Relaxed structures: Pnma Co2Si(100) on C2/c BiVO4(010)

2 cells of Co2Si(100) on 2 of BiVO4(010), with [010] along [100]; the film is strained by +3.6% and −1.2% in the plane and −0.5% along its normal. The learned potential PET-MAD placed the film on the substrate, for up to three pairs of terminations. DFT then relaxed up to 6 Å on each side of the interface, with the rest of the substrate held and the rest of the film rigid, and the same atoms of each slab alone.

The interface (16 Bi, 40 Co, 64 O, 20 Si and 16 V atoms), relaxed in r2SCAN+rVV10:
156
Lattice="-5.1087 5.1177 0 -5.112 -5.1177 0 0 0 48" pbc="T T F"
O -4.595 -1.139 6.789
O -8.204 1.145 6.784
O -3.094 1.145 6.784
O -4.593 3.979 6.789
V -8.945 0.001 7.726
V -3.835 0.001 7.726
Bi -6.381 -2.555 7.76
Bi -6.38 2.562 7.76
O -5.147 -4.286 8.632
O -7.616 -0.827 8.613
O -2.506 -0.827 8.613
O -5.145 0.831 8.632
O -5.132 -1.796 9.565
O -7.636 1.801 9.572
O -2.525 1.801 9.572
O -5.131 3.321 9.565
V -3.833 -2.56 10.467
Bi -6.386 -0.001 10.469
Bi -1.275 -0.001 10.469
V -3.831 2.557 10.467
O -4.519 -3.791 11.413
O -8.263 -1.323 11.407
O -3.153 -1.323 11.407
O -4.517 1.327 11.413
O -5.676 -1.288 12.515
O -7.1 1.288 12.515
O -1.99 1.288 12.515
O -5.674 3.829 12.515
V -6.389 -2.559 13.437
Bi -8.943 0 13.432
Bi -3.833 0 13.432
V -6.387 2.559 13.437
O -5.112 -3.282 14.353
O -7.666 -1.835 14.353
O -2.555 -1.835 14.353
O -5.11 1.835 14.353
O -5.111 -0.724 15.391
O -7.665 0.723 15.391
O -2.555 0.723 15.391
O -5.109 4.394 15.391
Bi -3.834 -2.559 16.312
V -6.388 0 16.307
V -1.278 0 16.307
Bi -3.832 2.559 16.312
O -5.676 -3.847 17.229
O -7.101 -1.271 17.229
O -1.991 -1.271 17.229
O -5.675 1.271 17.229
O -4.546 -1.271 18.297
O -8.23 1.271 18.297
O -3.12 1.271 18.297
O -4.544 3.847 18.297
Bi -6.389 -2.559 19.214
V -8.943 0 19.219
V -3.833 0 19.219
Bi -6.387 2.559 19.214
O -5.112 -4.394 20.135
O -7.666 -0.724 20.135
O -2.556 -0.723 20.135
O -5.11 0.723 20.135
O -5.111 -1.835 21.174
O -7.665 1.835 21.174
O -2.555 1.835 21.174
O -5.109 3.282 21.174
V -3.834 -2.559 22.09
Bi -6.388 0 22.095
Bi -1.278 0 22.095
V -3.832 2.559 22.09
O -4.547 -3.829 23.012
O -8.231 -1.288 23.012
O -3.12 -1.288 23.012
O -4.545 1.288 23.012
O -5.696 -1.3 24.079
O -7.101 1.28 24.083
O -1.977 1.301 24.112
O -5.678 3.771 24.134
V -6.368 -2.56 25.021
Bi -8.936 0.001 25.01
Bi -3.826 -0.018 25.029
V -6.412 2.527 25.043
O -5.05 -3.331 25.855
O -2.594 -1.791 25.885
O -7.648 -1.864 25.979
O -5.152 1.814 26.026
O -7.598 0.91 26.825
O -5.123 -0.89 26.871
O -2.691 0.611 27.028
O -5.026 4.449 27.119
V -6.318 0.077 27.723
Bi -3.831 -2.598 27.787
V -1.327 0.008 27.928
Bi -3.822 2.58 27.856
O -5.897 -3.488 28.447
O -7.294 -0.861 28.745
O -1.97 -1.445 28.753
O -5.37 1.023 28.844
Co -6.123 -3.74 30.2
Co -8.336 -0.968 30.219
Co -4.608 0.552 30.494
Co -7.036 3.138 30.513
Co -8.836 1.306 31.227
Si -2.889 2.104 31.227
Si -5.304 4.722 31.245
Co -6.269 -1.328 31.348
Si -4.061 -1.605 31.473
Si -6.67 0.908 31.621
Co -2.444 -0.034 31.876
Co -5.028 2.569 31.874
Co -5.83 -3.421 32.513
Co -8.391 -0.824 32.529
Co -4.821 0.143 32.861
Co -7.418 2.715 32.862
Co -3.093 1.904 33.522
Co -5.628 4.463 33.538
Si -6.511 -1.537 33.636
Si -9.059 1.056 33.611
Si -2.689 -0.259 34.112
Si -5.253 2.293 34.11
Co -4.359 -1.922 34.239
Co -6.907 0.629 34.216
Co -6.119 -3.692 34.863
Co -8.67 -1.136 34.866
Co -4.524 0.464 35.257
Co -7.078 3.023 35.256
Co -6.288 -1.305 35.888
Co -8.842 1.254 35.888
Si -2.857 2.135 36.002
Si -5.412 4.694 36.002
Si -4.13 -1.702 36.492
Si -6.685 0.856 36.492
Co -2.452 -0.017 36.623
Co -5.006 2.542 36.623
Co -5.831 -3.401 37.242
Co -8.385 -0.842 37.242
Co -4.83 0.155 37.628
Co -7.384 2.714 37.628
Si -6.536 -1.55 38.328
Si -9.091 1.009 38.328
Co -3.1 1.891 38.277
Co -5.654 4.45 38.277
Co -4.379 -1.949 38.914
Si -2.676 -0.243 38.899
Co -6.933 0.61 38.914
Si -5.231 2.316 38.899
Co -6.084 -3.654 39.664
Co -8.638 -1.095 39.664
Co -4.604 0.387 40.029
Co -7.158 2.945 40.029
Co -6.274 -1.29 40.533
Co -8.829 1.269 40.533
Si -2.881 2.109 40.654
Si -5.436 4.667 40.654
Si -4.077 -1.646 41.124
Si -6.631 0.913 41.124
Co -2.473 -0.039 41.2
Co -5.027 2.52 41.2

The strained slab of Pnma Co2Si(100) alone (40 Co and 20 Si atoms), relaxed in r2SCAN+rVV10:
60
Lattice="-5.1087 5.1177 0 -5.112 -5.1177 0 0 0 24" pbc="T T F"
Co -5.898 -3.493 6.558
Co -8.452 -0.934 6.558
Co -4.493 0.471 6.815
Co -7.048 3.03 6.815
Si -2.861 2.106 7.364
Si -5.415 4.665 7.364
Si -4.064 -1.656 7.556
Co -6.287 -1.323 7.632
Si -6.618 0.902 7.556
Co -8.841 1.236 7.632
Co -2.421 -0.01 8.095
Co -4.975 2.549 8.095
Co -5.823 -3.415 8.792
Co -8.377 -0.856 8.792
Co -4.825 0.14 9.088
Co -7.379 2.699 9.088
Co -3.081 1.886 9.74
Co -5.635 4.445 9.74
Si -6.514 -1.55 9.91
Si -9.068 1.009 9.91
Si -2.69 -0.28 10.33
Si -5.245 2.279 10.33
Co -4.346 -1.94 10.469
Co -6.901 0.619 10.469
Co -6.127 -3.721 11.114
Co -8.682 -1.162 11.114
Co -4.518 0.45 11.49
Co -7.072 3.009 11.49
Co -6.284 -1.323 12.135
Co -8.838 1.236 12.135
Si -2.853 2.117 12.248
Si -5.407 4.676 12.248
Si -4.126 -1.72 12.738
Si -6.681 0.839 12.738
Co -2.448 -0.035 12.869
Co -5.002 2.524 12.869
Co -5.827 -3.419 13.488
Co -8.381 -0.86 13.488
Co -4.826 0.138 13.874
Co -7.38 2.697 13.874
Co -3.096 1.873 14.523
Co -5.65 4.432 14.523
Si -6.532 -1.568 14.575
Si -9.087 0.991 14.575
Si -2.672 -0.261 15.145
Si -5.226 2.298 15.145
Co -4.375 -1.967 15.16
Co -6.929 0.592 15.16
Co -6.08 -3.672 15.91
Co -8.634 -1.113 15.91
Co -4.599 0.369 16.275
Co -7.154 2.928 16.275
Co -6.271 -1.308 16.78
Co -8.825 1.251 16.78
Si -2.877 2.091 16.901
Si -5.432 4.65 16.901
Si -4.073 -1.664 17.37
Co -2.469 -0.057 17.447
Si -6.627 0.895 17.37
Co -5.023 2.502 17.447

The interface (16 Bi, 40 Co, 64 O, 20 Si and 16 V atoms), relaxed in r2SCAN+rVV10:
156
Lattice="-5.1087 5.1177 0 -5.112 -5.1177 0 0 0 48" pbc="T T F"
O -4.989 -1.79 6.784
O -7.814 1.825 6.755
O -2.704 1.825 6.755
O -4.987 3.327 6.784
V -3.837 -2.558 7.71
Bi -6.379 -0.02 7.741
Bi -1.269 -0.02 7.741
V -3.836 2.559 7.71
O -4.661 -3.889 8.596
O -8.112 -1.245 8.607
O -3.001 -1.245 8.607
O -4.659 1.229 8.596
O -5.63 -1.258 9.553
O -7.146 1.259 9.552
O -2.035 1.259 9.552
O -5.629 3.86 9.553
V -6.392 -2.56 10.452
Bi -8.941 0.001 10.456
Bi -3.83 0.001 10.456
V -6.391 2.558 10.452
O -5.154 -3.247 11.392
O -7.625 -1.872 11.397
O -2.515 -1.872 11.397
O -5.153 1.871 11.392
O -5.111 -0.724 12.484
O -7.665 0.723 12.484
O -2.555 0.723 12.484
O -5.109 4.394 12.484
Bi -3.834 -2.559 13.405
V -6.388 0 13.4
V -1.278 0 13.4
Bi -3.832 2.559 13.405
O -5.676 -3.847 14.322
O -7.101 -1.271 14.322
O -1.991 -1.271 14.322
O -5.675 1.271 14.322
O -4.546 -1.271 15.39
O -8.23 1.271 15.39
O -3.12 1.271 15.39
O -4.544 3.847 15.39
Bi -6.389 -2.559 16.306
V -8.943 0 16.311
V -3.833 0 16.311
Bi -6.387 2.559 16.306
O -5.112 -4.394 17.227
O -7.666 -0.724 17.227
O -2.556 -0.723 17.227
O -5.11 0.723 17.227
O -5.111 -1.835 18.266
O -7.665 1.835 18.266
O -2.555 1.835 18.266
O -5.109 3.282 18.266
V -3.834 -2.559 19.182
Bi -6.388 0 19.187
Bi -1.278 0 19.187
V -3.832 2.559 19.182
O -4.547 -3.829 20.104
O -8.231 -1.288 20.104
O -3.12 -1.288 20.104
O -4.545 1.288 20.104
O -5.676 -1.288 21.172
O -7.1 1.288 21.172
O -1.99 1.288 21.172
O -5.674 3.829 21.172
V -6.389 -2.559 22.093
Bi -8.943 0 22.088
Bi -3.833 0 22.088
V -6.387 2.559 22.093
O -5.112 -3.282 23.01
O -7.666 -1.835 23.01
O -2.555 -1.835 23.01
O -5.11 1.835 23.01
O -5.133 -0.719 24.088
O -7.605 0.691 24.056
O -2.501 0.738 24.128
O -5.165 4.406 24.106
Bi -3.846 -2.554 24.996
V -6.389 -0.008 25.017
Bi -3.842 2.554 25.012
V -1.278 -0.003 25.071
O -7.152 -1.287 25.938
O -5.603 1.256 25.929
O -5.63 -3.864 26.028
O -2.15 -1.221 25.973
O -8.082 1.262 26.831
O -4.603 -1.42 26.872
O -4.806 3.884 26.858
O -3.092 1.396 27.021
V -3.768 -0.101 27.715
V -9.056 0.083 27.681
Bi -6.427 -2.488 27.83
Bi -6.384 2.525 27.821
O -8.016 -0.869 28.664
O -5.069 0.382 28.701
O -4.827 -4.083 28.831
O -2.537 -0.79 28.755
Co -5.893 0.788 30.243
Co -3.394 3.397 30.247
Co -4.555 -3.38 30.54
Co -1.991 -0.702 30.524
Si -5.379 2.787 31.22
Co -6.26 -1.483 31.323
Si -7.918 0.19 31.306
Co -3.735 1.057 31.371
Si -4.052 -1.194 31.559
Si -1.544 1.425 31.556
Co -7.524 2.326 31.872
Co -4.998 4.913 31.92
Co -5.832 0.611 32.565
Co -3.254 3.155 32.554
Co -4.833 -2.944 32.887
Co -2.265 -0.395 32.892
Co -5.624 2.984 33.54
Co -8.19 0.424 33.575
Si -6.502 -1.271 33.663
Si -3.945 1.288 33.67
Si -2.684 -2.526 34.12
Si -0.13 0.025 34.156
Co -4.347 -0.868 34.257
Co -1.788 1.689 34.261
Co -6.107 0.905 34.898
Co -3.553 3.459 34.9
Co -4.509 -3.255 35.288
Co -1.962 -0.705 35.29
Co -6.277 -1.488 35.922
Co -3.721 1.071 35.922
Si -7.958 0.189 36.036
Si -5.402 2.748 36.036
Si -4.12 -1.091 36.526
Si -1.564 1.468 36.526
Co -7.551 2.341 36.656
Co -4.995 4.9 36.656
Co -5.819 0.607 37.275
Co -3.263 3.166 37.275
Co -4.821 -2.949 37.662
Co -2.265 -0.39 37.662
Co -8.201 0.433 38.311
Co -5.645 2.992 38.311
Si -6.526 -1.243 38.362
Si -3.97 1.315 38.362
Si -2.667 -2.55 38.933
Co -4.368 -0.844 38.948
Si -0.111 0.009 38.933
Co -1.812 1.715 38.948
Co -6.072 0.861 39.698
Co -3.516 3.42 39.698
Co -4.594 -3.18 40.063
Co -2.038 -0.621 40.063
Co -6.264 -1.503 40.568
Co -3.708 1.055 40.568
Si -7.982 0.216 40.688
Si -5.426 2.775 40.688
Si -4.066 -1.147 41.158
Si -1.51 1.412 41.158
Co -7.572 2.364 41.234
Co -5.016 4.922 41.234

The interface (16 Bi, 40 Co, 64 O, 20 Si and 16 V atoms), relaxed in r2SCAN+rVV10:
156
Lattice="-5.1087 5.1177 0 -5.112 -5.1177 0 0 0 48" pbc="T T F"
O -4.595 -1.139 6.645
O -8.204 1.145 6.641
O -3.094 1.145 6.641
O -4.593 3.979 6.645
Bi -6.381 -2.555 7.616
V -8.945 0.001 7.583
V -3.835 0.001 7.583
Bi -6.38 2.562 7.616
O -5.147 -4.286 8.489
O -7.616 -0.827 8.469
O -2.506 -0.827 8.469
O -5.145 0.831 8.489
O -5.132 -1.796 9.421
O -7.636 1.801 9.428
O -2.525 1.801 9.428
O -5.131 3.321 9.421
V -3.833 -2.56 10.324
Bi -6.386 -0.001 10.326
Bi -1.275 -0.001 10.326
V -3.831 2.557 10.324
O -4.519 -3.791 11.269
O -8.263 -1.323 11.264
O -3.153 -1.323 11.264
O -4.517 1.327 11.269
O -5.676 -1.288 12.371
O -7.1 1.288 12.371
O -1.99 1.288 12.371
O -5.674 3.829 12.371
V -6.389 -2.559 13.293
Bi -8.943 0 13.288
Bi -3.833 0 13.288
V -6.387 2.559 13.293
O -5.112 -3.282 14.209
O -7.666 -1.835 14.209
O -2.555 -1.835 14.209
O -5.11 1.835 14.209
O -5.111 -0.724 15.248
O -7.665 0.723 15.248
O -2.555 0.723 15.248
O -5.109 4.394 15.248
Bi -3.834 -2.559 16.169
V -6.388 0 16.164
V -1.278 0 16.164
Bi -3.832 2.559 16.169
O -5.676 -3.847 17.086
O -7.101 -1.271 17.086
O -1.991 -1.271 17.086
O -5.675 1.271 17.086
O -4.546 -1.271 18.154
O -8.23 1.271 18.154
O -3.12 1.271 18.154
O -4.544 3.847 18.154
Bi -6.389 -2.559 19.07
V -8.943 0 19.075
V -3.833 0 19.075
Bi -6.387 2.559 19.07
O -5.112 -4.394 19.991
O -7.666 -0.724 19.991
O -2.556 -0.723 19.991
O -5.11 0.723 19.991
O -5.111 -1.835 21.03
O -7.665 1.835 21.03
O -2.555 1.835 21.03
O -5.109 3.282 21.03
V -3.834 -2.559 21.946
V -3.832 2.559 21.946
Bi -6.388 0 21.951
Bi -1.278 0 21.951
O -4.547 -3.829 22.868
O -8.231 -1.288 22.868
O -3.12 -1.288 22.868
O -4.545 1.288 22.868
O -7.139 1.296 23.93
O -5.619 -1.293 23.974
O -1.946 1.349 23.992
O -5.719 3.747 23.955
V -6.337 -2.53 24.918
Bi -8.979 -0.031 24.876
Bi -3.791 0.012 24.894
V -6.421 2.512 24.891
O -2.557 -1.78 25.835
O -7.571 -1.73 25.825
O -5.155 1.732 25.789
O -5.079 -3.321 25.867
O -7.767 0.85 26.623
O -4.996 -0.814 26.793
O -5.054 4.256 26.823
O -2.487 0.815 26.909
V -6.451 -0.017 27.461
Bi -3.778 -2.559 27.61
V -1.188 -0.01 27.761
Bi -3.863 2.531 27.765
O -7.294 -1.097 28.51
O -5.861 1.173 28.499
O -5.416 -4.059 28.779
O -1.931 -1.162 28.772
Co -7.997 -0.921 30.212
Co -5.381 1.721 30.175
Co -4.692 -4.191 30.616
Co -2.136 -1.604 30.636
Si -3.815 0.082 30.878
Si -6.334 -2.524 30.969
Si -7.668 1.369 31.161
Si -5.107 3.921 31.218
Co -6.035 -0.279 31.516
Co -3.424 2.266 31.531
Co -4.295 -1.987 31.968
Co -1.749 0.55 32.004
Co -8.414 -0.429 32.447
Co -5.851 2.1 32.441
Si -4.953 -3.896 33.105
Si -2.402 -1.348 33.121
Co -4.095 0.353 33.122
Co -6.646 -2.199 33.163
Si -6.255 -0.038 33.73
Si -3.692 2.509 33.734
Co -7.92 1.631 33.78
Co -5.362 4.183 33.762
Co -4.546 -1.745 34.391
Co -1.996 0.805 34.398
Co -8.098 -0.758 34.838
Co -5.536 1.801 34.838
Co -4.741 -4.122 35.415
Co -2.181 -1.562 35.42
Si -6.408 -2.449 35.552
Si -3.852 0.11 35.552
Si -7.684 1.389 36.06
Si -5.128 3.948 36.06
Co -6.004 -0.288 36.173
Co -3.448 2.271 36.173
Co -4.27 -2.03 36.772
Co -1.714 0.529 36.772
Co -8.377 -0.475 37.197
Co -5.821 2.083 37.197
Co -6.645 -2.209 37.835
Co -4.089 0.35 37.835
Si -4.967 -3.89 37.862
Si -2.411 -1.332 37.862
Si -6.26 -0.035 38.432
Si -3.704 2.523 38.432
Co -7.936 1.644 38.484
Co -5.38 4.203 38.484
Co -4.564 -1.735 39.135
Co -2.008 0.824 39.135
Co -8.165 -0.687 39.626
Co -5.609 1.872 39.626
Co -4.737 -4.119 40.092
Co -2.181 -1.56 40.092
Si -6.37 -2.483 40.458
Si -3.814 0.075 40.458
Co -6.009 -0.287 40.726
Co -3.453 2.272 40.726
Si -7.673 1.382 40.775
Si -5.117 3.941 40.775
Co -4.215 -2.081 41.341
Co -1.659 0.477 41.341

The strained slab of Pnma Co2Si(100) alone (40 Co and 20 Si atoms), relaxed in r2SCAN+rVV10:
60
Lattice="-5.1087 5.1177 0 -5.112 -5.1177 0 0 0 25.6" pbc="T T F"
Co -8.01 -0.851 7.249
Co -5.454 1.708 7.249
Si -6.375 -2.488 7.806
Si -3.819 0.071 7.806
Co -4.703 -4.164 7.855
Co -2.147 -1.605 7.855
Si -7.646 1.346 8.182
Si -5.09 3.904 8.182
Co -6.017 -0.289 8.524
Co -3.461 2.27 8.524
Co -4.338 -1.97 8.964
Co -1.782 0.589 8.964
Co -8.377 -0.482 9.466
Co -5.821 2.077 9.466
Si -4.967 -3.899 10.142
Co -6.648 -2.214 10.106
Si -2.411 -1.34 10.142
Co -4.092 0.345 10.106
Si -6.234 -0.07 10.743
Si -3.677 2.489 10.743
Co -7.906 1.606 10.769
Co -5.35 4.164 10.769
Co -4.545 -1.762 11.372
Co -1.989 0.797 11.372
Co -8.082 -0.778 11.839
Co -5.527 1.781 11.839
Co -4.73 -4.138 12.417
Co -2.174 -1.579 12.417
Si -6.4 -2.465 12.549
Si -3.844 0.094 12.549
Si -7.676 1.373 13.057
Si -5.12 3.932 13.057
Co -5.996 -0.304 13.17
Co -3.44 2.255 13.17
Co -4.261 -2.046 13.769
Co -1.705 0.513 13.769
Co -8.368 -0.491 14.194
Co -5.812 2.067 14.194
Co -6.637 -2.225 14.832
Co -4.081 0.334 14.832
Si -4.959 -3.906 14.859
Si -2.403 -1.348 14.859
Si -6.252 -0.051 15.429
Si -3.696 2.507 15.429
Co -7.928 1.628 15.481
Co -5.372 4.187 15.481
Co -4.556 -1.751 16.132
Co -2 0.808 16.132
Co -8.156 -0.703 16.623
Co -5.6 1.856 16.623
Co -4.729 -4.135 17.089
Co -2.173 -1.576 17.089
Si -6.362 -2.499 17.455
Si -3.805 0.059 17.455
Co -6.001 -0.303 17.723
Co -3.445 2.256 17.723
Si -7.665 1.366 17.772
Si -5.109 3.925 17.772
Co -4.207 -2.097 18.338
Co -1.651 0.461 18.338
